Relaxed structures from a DFT study of Ta substituting for Sc at the Σ5 (210)[001] symmetric tilt grain boundary in L12 Al3Sc

They can include metastable forms and reference structures, such as a clean host or a free molecule. Learned potentials proposed many of the starting structures, and made any amorphous part.

A periodic cell (Al81Sc26Ta), relaxed in r2SCAN:
108
Lattice="12.2598 0 0 0 12.2598 0 0 0 12.2598" pbc="T T T"
Ta 0.001 0 0
Sc 4.089 0.001 0
Sc 8.172 0.001 0
Al 2.024 2.024 0
Al 6.131 2.042 0
Al 10.238 2.023 0
Sc 0 4.089 0
Sc 4.079 4.079 0
Sc 8.182 4.079 0
Al 2.042 6.131 0
Al 6.131 6.13 0
Al 10.219 6.13 0
Sc 0.001 8.172 0
Sc 4.079 8.181 0.001
Sc 8.182 8.182 0
Al 2.024 10.238 0
Al 6.13 10.219 0.001
Al 10.238 10.237 0.001
Al 2.024 0 2.023
Al 6.131 0 2.042
Al 10.237 0.001 2.022
Al 0.001 2.023 2.022
Al 4.077 2.043 2.043
Al 8.184 2.043 2.042
Al 2.043 4.077 2.042
Al 6.131 4.09 2.042
Al 10.218 4.078 2.043
Al 0.001 6.13 2.042
Al 4.09 6.13 2.041
Al 8.171 6.13 2.041
Al 2.043 8.184 2.042
Al 6.131 8.171 2.042
Al 10.219 8.183 2.043
Al 0.002 10.237 2.023
Al 4.077 10.218 2.042
Al 8.184 10.218 2.042
Sc 0 0.001 4.088
Sc 4.079 0 4.079
Sc 8.182 0.001 4.079
Al 2.042 2.043 4.077
Al 6.131 2.041 4.091
Al 10.218 2.043 4.077
Sc 0 4.079 4.079
Sc 4.084 4.083 4.084
Sc 8.178 4.084 4.084
Al 2.04 6.13 4.09
Al 6.13 6.13 4.084
Al 10.221 6.131 4.091
Sc 0.001 8.182 4.079
Sc 4.084 8.176 4.083
Sc 8.178 8.177 4.084
Al 2.042 10.217 4.077
Al 6.13 10.22 4.091
Al 10.219 10.218 4.077
Al 2.042 0 6.13
Al 6.131 0.001 6.13
Al 10.219 0.001 6.13
Al 0 2.042 6.13
Al 4.092 2.04 6.13
Al 8.17 2.041 6.13
Al 2.041 4.089 6.13
Al 6.13 4.083 6.13
Al 10.22 4.09 6.13
Al 0.001 6.13 6.13
Al 4.085 6.131 6.13
Al 8.177 6.13 6.13
Al 2.042 8.171 6.13
Al 6.131 8.178 6.13
Al 10.221 8.172 6.13
Al 0.001 10.219 6.13
Al 4.092 10.22 6.13
Al 8.169 10.22 6.13
Sc 0.001 0.001 8.172
Sc 4.079 0.001 8.181
Sc 8.182 0.001 8.181
Al 2.043 2.042 8.183
Al 6.131 2.041 8.169
Al 10.219 2.043 8.183
Sc 0 4.079 8.181
Sc 4.084 4.084 8.176
Sc 8.177 4.085 8.177
Al 2.041 6.13 8.17
Al 6.131 6.131 8.176
Al 10.221 6.131 8.171
Sc 0.001 8.182 8.181
Sc 4.083 8.177 8.176
Sc 8.177 8.177 8.177
Al 2.043 10.217 8.183
Al 6.13 10.22 8.168
Al 10.219 10.218 8.183
Al 2.024 0 10.237
Al 6.13 0.001 10.218
Al 10.238 0.001 10.237
Al 0 2.023 10.237
Al 4.077 2.043 10.218
Al 8.184 2.043 10.218
Al 2.043 4.078 10.217
Al 6.131 4.09 10.218
Al 10.218 4.077 10.218
Al 0.001 6.131 10.218
Al 4.09 6.131 10.219
Al 8.171 6.131 10.219
Al 2.043 8.183 10.217
Al 6.13 8.171 10.218
Al 10.218 8.184 10.218
Al 0.001 10.238 10.238
Al 4.077 10.218 10.218
Al 8.184 10.218 10.217

A periodic cell (Al126Sc41Ta), relaxed in r2SCAN with the first 24 atoms held:
168
Lattice="12.2598 0 0 0 9.1379 0 0 0 26.415" pbc="T T T"
Al 2.043 1.541 0.216
Al 6.13 1.541 0.216
Al 10.217 1.541 0.216
Sc 0 8.482 0.871
Sc 4.087 8.482 0.871
Sc 8.173 8.482 0.871
Al 2.043 4.019 1.262
Al 6.13 4.019 1.262
Al 10.217 4.019 1.262
Al 0 2.273 1.929
Al 4.087 2.273 1.929
Al 8.173 2.273 1.929
Al 0 6.841 24.487
Al 4.087 6.841 24.487
Al 8.173 6.841 24.487
Al 2.043 8.588 25.153
Al 6.13 8.588 25.153
Al 10.217 8.588 25.153
Sc 0 3.913 25.544
Sc 4.087 3.913 25.544
Sc 8.173 3.913 25.544
Al 2.043 6.11 26.199
Al 6.13 6.11 26.199
Al 10.217 6.11 26.199
Al 2.046 6.931 2.252
Al 6.131 6.929 2.255
Al 10.217 6.93 2.252
Al 2.044 0.472 2.858
Al 6.13 0.468 2.86
Al 10.216 0.472 2.859
Sc 0 5.035 2.969
Sc 4.088 5.033 2.972
Sc 8.172 5.033 2.972
Al 0 7.807 3.821
Al 4.088 7.803 3.829
Al 8.171 7.803 3.83
Al 2.041 3.211 3.881
Al 6.128 3.214 3.886
Al 10.214 3.211 3.881
Sc -0.001 1.401 4.744
Sc 4.087 1.401 4.744
Sc 8.171 1.401 4.744
Al 2.045 5.94 4.808
Al 6.129 5.937 4.817
Al 10.214 5.94 4.808
Al 2.046 8.71 5.645
Al 6.129 8.7 5.647
Al 10.213 8.711 5.646
Al -0.001 4.132 5.697
Al 4.091 4.13 5.711
Al 8.166 4.13 5.711
Al 2.045 2.302 6.598
Al 6.129 2.312 6.607
Al 10.214 2.302 6.598
Sc 0 6.878 6.583
Sc 4.082 6.875 6.609
Sc 8.176 6.875 6.61
Al 0 0.488 7.476
Al 4.08 0.484 7.489
Al 8.18 0.484 7.49
Al 2.042 5.048 7.554
Al 6.13 5.043 7.57
Al 10.217 5.048 7.554
Sc 0 3.228 8.442
Al 2.031 7.813 8.378
Al 6.129 7.8 8.394
Al 10.227 7.812 8.378
Sc 4.074 3.206 8.474
Sc 8.186 3.206 8.474
Al 2.028 1.396 9.311
Al 6.131 1.392 9.322
Al 10.232 1.396 9.31
Al 4.055 5.941 9.39
Al 8.202 5.94 9.39
Al -0.001 5.975 9.362
Ta -0.001 8.742 10.076
Sc 4.082 8.701 10.214
Sc 8.175 8.7 10.215
Al 2.023 4.152 10.345
Al 10.235 4.152 10.345
Al 6.128 4.115 10.356
Al 6.127 6.794 10.949
Al 1.974 6.888 10.966
Al 10.282 6.889 10.966
Al 12.258 2.271 11.227
Al 4.055 2.289 11.28
Al 8.201 2.288 11.281
Al 1.956 0.466 11.891
Al 10.302 0.465 11.891
Al 6.129 0.561 11.932
Sc 4.046 5.231 12.322
Sc 8.214 5.234 12.321
Sc -0.001 5.253 12.352
Al 2.013 2.985 12.962
Al 6.125 3.031 12.985
Al 10.239 2.984 12.961
Al 6.13 7.605 13.421
Al 2.074 7.568 13.481
Al 10.187 7.567 13.482
Sc 4.052 0.661 14.043
Sc 8.208 0.659 14.044
Sc -0.001 0.619 14.08
Al 2.041 5.079 14.483
Al 6.13 5.13 14.453
Al 10.219 5.078 14.482
Al -0.001 6.841 15.141
Al 4.088 6.853 15.141
Al 8.17 6.854 15.142
Al 6.131 2.195 15.444
Al 2.037 2.215 15.451
Al 10.224 2.216 15.451
Al 2.05 8.67 16.078
Al 6.133 8.67 16.056
Al 10.215 8.671 16.079
Sc 0 4.105 16.199
Sc 4.097 4.101 16.184
Sc 8.163 4.102 16.185
Al -0.001 1.336 17.039
Al 4.084 1.331 17.026
Al 8.177 1.333 17.026
Al 2.048 5.929 17.093
Al 6.132 5.929 17.091
Al 10.213 5.93 17.093
Al 2.046 3.199 18.022
Al 6.13 3.198 18.015
Al 10.214 3.2 18.022
Sc 0 7.744 17.953
Sc 4.089 7.742 17.958
Sc 8.17 7.743 17.958
Al 2.043 0.444 18.859
Al 6.13 0.444 18.852
Al 10.216 0.444 18.86
Al -0.001 5.018 18.921
Al 4.087 5.016 18.916
Al 8.171 5.017 18.917
Sc 0 2.277 19.814
Sc 4.088 2.274 19.81
Sc 8.171 2.275 19.81
Al 2.043 6.843 19.813
Al 6.13 6.846 19.814
Al 10.216 6.844 19.814
Al 0 8.673 20.708
Al 4.088 8.673 20.709
Al 8.173 8.673 20.709
Al 2.043 4.108 20.768
Al 6.129 4.108 20.765
Al 10.215 4.108 20.768
Al 6.13 1.35 21.602
Al 2.043 1.35 21.603
Al 10.216 1.35 21.602
Sc -0.001 5.948 21.674
Sc 4.087 5.948 21.673
Sc 8.172 5.948 21.673
Al 2.042 7.763 22.533
Al 6.128 7.764 22.533
Al 10.214 7.764 22.533
Al 0 3.219 22.588
Al 4.086 3.218 22.587
Al 8.173 3.219 22.587
Sc 0 0.452 23.439
Sc 4.087 0.452 23.438
Sc 8.173 0.452 23.438
Al 2.041 5.023 23.555
Al 6.127 5.025 23.555
Al 10.213 5.024 23.555
Al 2.043 2.35 24.162
Al 10.215 2.35 24.161
Al 6.13 2.351 24.161

A periodic cell (Al126Sc41Ta), relaxed in r2SCAN with the first 24 atoms held:
168
Lattice="12.2598 0 0 0 9.1379 0 0 0 26.415" pbc="T T T"
Al 2.043 1.541 0.216
Al 6.13 1.541 0.216
Al 10.217 1.541 0.216
Sc 0 8.482 0.871
Sc 4.087 8.482 0.871
Sc 8.173 8.482 0.871
Al 2.043 4.019 1.262
Al 6.13 4.019 1.262
Al 10.217 4.019 1.262
Al 0 2.273 1.929
Al 4.087 2.273 1.929
Al 8.173 2.273 1.929
Al 0 6.841 24.487
Al 4.087 6.841 24.487
Al 8.173 6.841 24.487
Al 2.043 8.588 25.153
Al 6.13 8.588 25.153
Al 10.217 8.588 25.153
Sc 0 3.913 25.544
Sc 4.087 3.913 25.544
Sc 8.173 3.913 25.544
Al 2.043 6.11 26.199
Al 6.13 6.11 26.199
Al 10.217 6.11 26.199
Al 2.046 6.915 2.262
Al 6.132 6.913 2.264
Al 10.218 6.914 2.261
Al 2.045 0.453 2.867
Al 6.13 0.452 2.87
Al 10.216 0.453 2.868
Sc 0.001 5.016 2.984
Sc 4.087 5.016 2.99
Sc 8.174 5.016 2.99
Al 0 7.782 3.838
Al 4.085 7.784 3.842
Al 8.175 7.783 3.842
Al 2.042 3.185 3.888
Al 6.128 3.186 3.89
Al 10.215 3.186 3.889
Sc -0.001 1.37 4.755
Sc 4.087 1.371 4.76
Sc 8.171 1.37 4.761
Al 2.042 5.914 4.826
Al 6.13 5.913 4.831
Al 10.219 5.915 4.825
Al -0.001 4.091 5.713
Al 4.088 4.094 5.723
Al 8.17 4.094 5.723
Al 2.04 8.668 5.671
Al 6.129 8.67 5.673
Al 10.218 8.669 5.671
Al 2.041 2.262 6.613
Al 6.13 2.263 6.622
Al 10.217 2.262 6.613
Sc 0 6.83 6.624
Sc 4.083 6.837 6.628
Sc 8.176 6.837 6.627
Al 0 0.429 7.521
Al 4.087 0.433 7.535
Al 8.173 0.434 7.535
Al 2.044 5 7.566
Al 6.13 5.005 7.585
Al 10.216 5 7.566
Al 2.034 7.742 8.445
Al 10.224 7.743 8.444
Al 6.129 7.765 8.432
Sc 0 3.162 8.469
Sc 4.079 3.165 8.479
Sc 8.181 3.166 8.479
Al 2.045 1.335 9.333
Al 6.131 1.343 9.342
Al 10.214 1.335 9.333
Al 0 5.883 9.382
Al 4.063 5.891 9.403
Al 8.194 5.891 9.403
Al 2.038 4.062 10.35
Al 6.129 4.082 10.347
Sc 4.063 8.635 10.306
Sc 8.194 8.635 10.303
Sc -0.001 8.668 10.283
Al 10.218 4.062 10.35
Al 1.973 6.706 11.045
Al 6.127 6.739 10.963
Al 10.281 6.706 11.04
Al 4.075 2.295 11.294
Al 8.184 2.294 11.293
Al 12.258 2.291 11.271
Al 6.131 0.594 11.945
Al 2.038 0.621 11.954
Al 10.221 0.62 11.953
Ta 12.257 4.938 12.072
Sc 4.084 5.174 12.312
Sc 8.175 5.175 12.313
Al 1.981 3.068 13.021
Al 6.127 3.051 13.004
Al 10.273 3.067 13.02
Al 2.075 7.738 13.448
Al 6.131 7.655 13.402
Al 10.194 7.736 13.446
Sc 8.157 0.749 14.086
Sc -0.001 0.754 14.086
Sc 4.107 0.752 14.084
Al 1.947 5.266 14.32
Al 10.315 5.264 14.32
Al 6.131 5.192 14.428
Al 4.075 6.928 15.093
Al 8.187 6.929 15.092
Al 0.001 6.993 15.093
Al 2.041 2.244 15.471
Al 10.222 2.245 15.471
Al 6.133 2.273 15.47
Sc 0.002 4.161 16.092
Sc 4.051 4.169 16.094
Sc 8.212 4.17 16.095
Al 2.051 8.747 16.076
Al 6.134 8.731 16.06
Al 10.216 8.747 16.077
Al 0.001 1.394 17.036
Al 4.088 1.4 17.032
Al 8.175 1.401 17.033
Al 2.027 5.992 17.023
Al 10.239 5.993 17.023
Al 6.133 5.976 17.053
Sc 4.083 7.792 17.928
Sc 8.179 7.793 17.928
Al 2.04 3.269 17.989
Al 6.132 3.268 17.99
Al 10.224 3.27 17.989
Sc 0.002 7.806 17.955
Al 2.048 0.498 18.845
Al 6.131 0.496 18.838
Al 10.214 0.498 18.846
Al 0 5.068 18.869
Al 4.082 5.061 18.872
Al 8.179 5.062 18.872
Sc 0.001 2.324 19.799
Sc 4.088 2.325 19.8
Sc 8.173 2.326 19.8
Al 2.046 6.883 19.788
Al 6.131 6.881 19.785
Al 10.215 6.883 19.788
Al 2.044 4.148 20.745
Al 6.13 4.149 20.741
Al 10.216 4.149 20.744
Al 0.001 8.712 20.702
Al 4.088 8.709 20.695
Al 8.174 8.71 20.694
Al 2.045 1.385 21.594
Al 6.13 1.382 21.592
Al 10.216 1.385 21.594
Sc 0 5.978 21.65
Sc 4.088 5.976 21.651
Sc 8.172 5.977 21.651
Al 2.043 7.787 22.522
Al 6.129 7.787 22.522
Al 10.215 7.787 22.522
Al 0 3.246 22.577
Al 4.087 3.244 22.577
Al 8.173 3.244 22.577
Sc 0 0.471 23.437
Sc 4.088 0.468 23.437
Sc 8.173 0.469 23.436
Al 2.042 5.043 23.545
Al 6.127 5.042 23.544
Al 10.213 5.043 23.545
Al 2.043 2.368 24.157
Al 6.13 2.367 24.156
Al 10.216 2.369 24.156

A slab (Al126Sc41Ta), relaxed in r2SCAN with the first 24 atoms held:
168
Lattice="12.2598 0 0 0 9.1379 0 0 0 38.92" pbc="T T F"
Al 0.001 6.84 17.536
Al 4.088 6.84 17.536
Al 8.174 6.84 17.536
Al 2.044 8.568 18.208
Al 6.131 8.568 18.208
Al 10.217 8.568 18.208
Sc 0.001 3.914 18.576
Sc 4.088 3.914 18.576
Sc 8.174 3.914 18.576
Al 2.044 6.105 19.265
Al 6.131 6.105 19.265
Al 10.217 6.105 19.265
Al 2.044 1.536 19.653
Al 6.131 1.536 19.653
Al 10.217 1.536 19.653
Sc 0.001 8.483 20.342
Sc 4.088 8.483 20.342
Sc 8.174 8.483 20.342
Al 2.044 3.999 20.71
Al 6.131 3.999 20.71
Al 10.217 3.999 20.71
Al 0.001 2.271 21.382
Al 4.088 2.271 21.382
Al 8.174 2.271 21.382
Al 2.038 7.719 6.492
Al 6.125 7.719 6.492
Al 10.211 7.719 6.492
Sc 4.083 0.462 7.274
Sc 8.169 0.462 7.274
Sc 12.256 0.462 7.274
Al 2.037 5.132 7.479
Al 6.124 5.132 7.479
Al 10.21 5.132 7.479
Al 4.082 6.81 8.113
Al 8.169 6.81 8.113
Al 12.256 6.81 8.113
Al 2.041 2.309 8.268
Al 6.128 2.309 8.268
Al 10.214 2.309 8.268
Al 2.04 8.657 9.12
Al 6.127 8.657 9.12
Al 10.213 8.657 9.12
Sc 4.083 4.129 9.239
Sc 8.17 4.129 9.239
Sc 12.256 4.129 9.239
Al 4.083 1.377 10.037
Al 8.17 1.377 10.037
Al 12.257 1.377 10.037
Al 2.039 5.965 10.127
Al 6.126 5.965 10.127
Al 10.213 5.965 10.127
Al 2.04 3.198 11.014
Al 6.127 3.198 11.014
Al 10.214 3.198 11.014
Sc 4.083 7.788 11.017
Sc 8.17 7.788 11.018
Sc 12.256 7.788 11.018
Al 2.041 0.476 11.906
Al 6.127 0.476 11.906
Al 10.214 0.476 11.906
Al 4.083 5.045 11.952
Al 8.17 5.045 11.952
Al 12.256 5.045 11.952
Sc 4.084 2.298 12.838
Sc 8.171 2.298 12.838
Sc 12.257 2.298 12.839
Al 2.041 6.865 12.859
Al 6.128 6.865 12.859
Al 10.214 6.865 12.859
Al 2.041 4.128 13.799
Al 6.128 4.128 13.799
Al 10.214 4.128 13.799
Al 4.084 8.695 13.765
Al 8.17 8.695 13.765
Al 12.257 8.694 13.765
Al 2.041 1.369 14.645
Al 6.127 1.369 14.644
Al 10.213 1.369 14.645
Sc 4.085 5.964 14.721
Sc 8.171 5.964 14.721
Sc 12.258 5.964 14.721
Al -0.001 3.231 15.619
Al 4.086 3.231 15.619
Al 8.172 3.231 15.619
Al 2.041 7.78 15.586
Al 6.127 7.78 15.586
Al 10.214 7.78 15.586
Sc 0 0.466 16.506
Sc 4.087 0.466 16.505
Sc 8.173 0.466 16.505
Al 2.043 5.036 16.596
Al 6.129 5.036 16.596
Al 10.215 5.036 16.596
Al 2.044 2.369 17.192
Al 6.13 2.368 17.192
Al 10.216 2.369 17.192
Al 2.045 6.942 21.726
Al 6.13 6.94 21.728
Al 10.216 6.941 21.726
Al 2.043 0.472 22.321
Al 6.13 0.468 22.323
Al 10.217 0.472 22.321
Sc 0 5.04 22.409
Sc 4.086 5.037 22.413
Sc 8.174 5.037 22.413
Al 2.041 3.213 23.329
Al 6.128 3.216 23.334
Al 10.215 3.213 23.33
Al 0 7.805 23.296
Al 4.088 7.802 23.302
Al 8.171 7.802 23.302
Sc -0.001 1.398 24.199
Sc 4.088 1.399 24.2
Sc 8.169 1.399 24.199
Al 2.042 5.942 24.271
Al 6.128 5.94 24.278
Al 10.215 5.942 24.272
Al 12.258 4.133 25.142
Al 2.045 8.706 25.12
Al 6.129 8.696 25.124
Al 10.213 8.706 25.12
Al 4.089 4.132 25.156
Al 8.167 4.132 25.156
Al 2.042 2.298 26.053
Al 6.129 2.304 26.064
Al 10.216 2.298 26.053
Sc -0.001 6.875 26.067
Sc 4.077 6.874 26.088
Sc 8.179 6.873 26.088
Al 4.078 0.48 26.966
Al 8.179 0.479 26.967
Al 12.258 0.487 26.953
Al 2.042 5.054 27.009
Al 6.129 5.051 27.021
Al 10.216 5.054 27.008
Sc 4.074 3.218 27.906
Sc 8.181 3.217 27.906
Sc 12.259 3.247 27.879
Al 2.023 7.785 27.904
Al 6.128 7.769 27.909
Al 10.232 7.785 27.905
Al 2.023 1.398 28.779
Al 6.128 1.391 28.785
Al 10.234 1.397 28.778
Al 4.067 5.951 28.878
Al 8.19 5.951 28.878
Al 12.257 5.994 28.876
Ta -0.001 8.748 29.561
Sc 4.075 8.691 29.684
Sc 8.182 8.692 29.684
Al 2.025 4.107 29.78
Al 6.128 4.082 29.803
Al 10.231 4.105 29.781
Al 6.129 6.862 30.646
Al 12.257 2.232 30.711
Al 1.974 6.949 30.67
Al 10.281 6.948 30.67
Al 4.063 2.226 30.808
Al 8.19 2.226 30.809
Al 1.941 0.505 31.396
Al 10.315 0.505 31.396
Al 6.127 0.568 31.419
Sc 4.029 5.043 31.631
Sc 8.224 5.042 31.632
Sc 12.256 5.011 31.637
Al 2.005 3.1 32.393
Al 10.245 3.097 32.394
Al 6.124 3.165 32.418

A slab (Al126Sc41Ta), relaxed in r2SCAN with the first 24 atoms held:
168
Lattice="12.2598 0 0 0 9.1379 0 0 0 38.92" pbc="T T F"
Al 0.001 6.84 17.536
Al 4.088 6.84 17.536
Al 8.174 6.84 17.536
Al 2.044 8.568 18.208
Al 6.131 8.568 18.208
Al 10.217 8.568 18.208
Sc 0.001 3.914 18.576
Sc 4.088 3.914 18.576
Sc 8.174 3.914 18.576
Al 2.044 6.105 19.265
Al 6.131 6.105 19.265
Al 10.217 6.105 19.265
Al 2.044 1.536 19.653
Al 6.131 1.536 19.653
Al 10.217 1.536 19.653
Sc 0.001 8.483 20.342
Sc 4.088 8.483 20.342
Sc 8.174 8.483 20.342
Al 2.044 3.999 20.71
Al 6.131 3.999 20.71
Al 10.217 3.999 20.71
Al 0.001 2.271 21.382
Al 4.088 2.271 21.382
Al 8.174 2.271 21.382
Al 2.038 7.721 6.491
Al 6.125 7.721 6.491
Al 10.211 7.721 6.491
Sc 4.083 0.465 7.272
Sc 8.169 0.465 7.272
Sc 12.256 0.465 7.272
Al 2.037 5.134 7.479
Al 6.124 5.134 7.479
Al 10.211 5.134 7.479
Al 4.082 6.812 8.111
Al 8.169 6.812 8.111
Al 12.256 6.812 8.111
Al 2.041 2.311 8.267
Al 6.128 2.311 8.267
Al 10.214 2.311 8.267
Al 2.04 8.659 9.119
Al 6.126 8.659 9.119
Al 10.213 8.659 9.119
Sc 4.083 4.131 9.238
Sc 8.169 4.131 9.238
Sc 12.256 4.131 9.238
Al 4.083 1.379 10.037
Al 8.17 1.379 10.037
Al 12.257 1.379 10.037
Al 2.039 5.967 10.127
Al 6.126 5.967 10.127
Al 10.213 5.967 10.127
Al 2.04 3.2 11.014
Al 6.127 3.2 11.014
Al 10.213 3.2 11.014
Sc 4.083 7.79 11.018
Sc 8.17 7.79 11.017
Sc 12.256 7.79 11.018
Al 2.041 0.478 11.905
Al 6.127 0.478 11.906
Al 10.214 0.478 11.905
Al 4.083 5.047 11.952
Al 8.17 5.047 11.951
Al 12.256 5.047 11.952
Sc 4.084 2.3 12.838
Sc 8.171 2.3 12.838
Sc 12.257 2.3 12.838
Al 2.041 6.867 12.859
Al 6.128 6.867 12.859
Al 10.214 6.867 12.859
Al 2.041 4.129 13.799
Al 6.128 4.129 13.799
Al 10.214 4.129 13.799
Al 4.084 8.696 13.765
Al 8.17 8.696 13.765
Al 12.257 8.696 13.765
Al 2.04 1.371 14.644
Al 6.127 1.37 14.644
Al 10.214 1.371 14.644
Sc 4.085 5.965 14.72
Sc 8.171 5.965 14.721
Sc 12.258 5.965 14.721
Al -0.001 3.232 15.619
Al 4.086 3.232 15.619
Al 8.172 3.232 15.618
Al 2.041 7.782 15.586
Al 6.127 7.782 15.586
Al 10.214 7.782 15.586
Sc 0 0.467 16.506
Sc 4.086 0.467 16.507
Sc 8.173 0.467 16.507
Al 2.043 5.037 16.596
Al 6.129 5.037 16.596
Al 10.216 5.037 16.596
Al 2.043 2.37 17.192
Al 6.13 2.37 17.192
Al 10.217 2.37 17.192
Al 2.047 6.941 21.724
Al 6.13 6.941 21.727
Al 10.213 6.942 21.724
Al 2.045 0.47 22.321
Al 6.129 0.47 22.326
Al 10.213 0.47 22.321
Sc 0 5.042 22.402
Sc 4.089 5.038 22.413
Sc 8.171 5.038 22.413
Al 2.043 3.212 23.327
Al 6.128 3.213 23.334
Al 10.212 3.212 23.327
Al -0.001 7.804 23.294
Al 4.088 7.803 23.302
Al 8.17 7.804 23.302
Sc 4.088 1.394 24.208
Sc 8.167 1.394 24.209
Sc 12.258 1.395 24.192
Al 2.045 5.943 24.267
Al 6.128 5.943 24.277
Al 10.21 5.944 24.267
Al 12.257 4.129 25.128
Al 2.043 8.698 25.125
Al 6.128 8.699 25.133
Al 10.213 8.698 25.124
Al 4.088 4.13 25.153
Al 8.166 4.13 25.153
Al 2.045 2.294 26.05
Al 10.211 2.294 26.049
Al 6.127 2.297 26.076
Sc 4.092 6.877 26.082
Sc 8.163 6.877 26.082
Sc 12.257 6.869 26.069
Al 4.09 0.475 26.996
Al 8.163 0.475 26.996
Al 12.257 0.477 26.956
Al 2.05 5.046 26.975
Al 10.205 5.046 26.974
Al 6.128 5.053 27.026
Sc 4.081 3.224 27.904
Sc 8.172 3.224 27.902
Sc 12.256 3.225 27.856
Al 2.042 7.765 27.909
Al 6.127 7.776 27.938
Al 10.212 7.766 27.91
Al 2.041 1.386 28.793
Al 6.127 1.397 28.829
Al 10.212 1.386 28.793
Al 12.257 5.958 28.794
Al 4.08 5.952 28.882
Al 8.173 5.952 28.882
Al 2.046 4.1 29.705
Al 10.205 4.1 29.704
Sc 4.054 8.676 29.741
Sc 8.2 8.677 29.739
Sc 12.258 8.692 29.679
Al 6.126 4.094 29.796
Al 12.255 2.247 30.66
Al 1.944 6.848 30.737
Al 10.31 6.85 30.74
Al 6.128 6.859 30.671
Al 8.191 2.251 30.85
Al 4.06 2.249 30.851
Ta 12.254 4.921 31.264
Al 2.011 0.593 31.465
Al 6.126 0.577 31.469
Al 10.24 0.591 31.465
Sc 4.054 5.041 31.618
Sc 8.197 5.043 31.618
Al 1.86 3.229 32.34
Al 10.386 3.226 32.339
Al 6.125 3.196 32.418
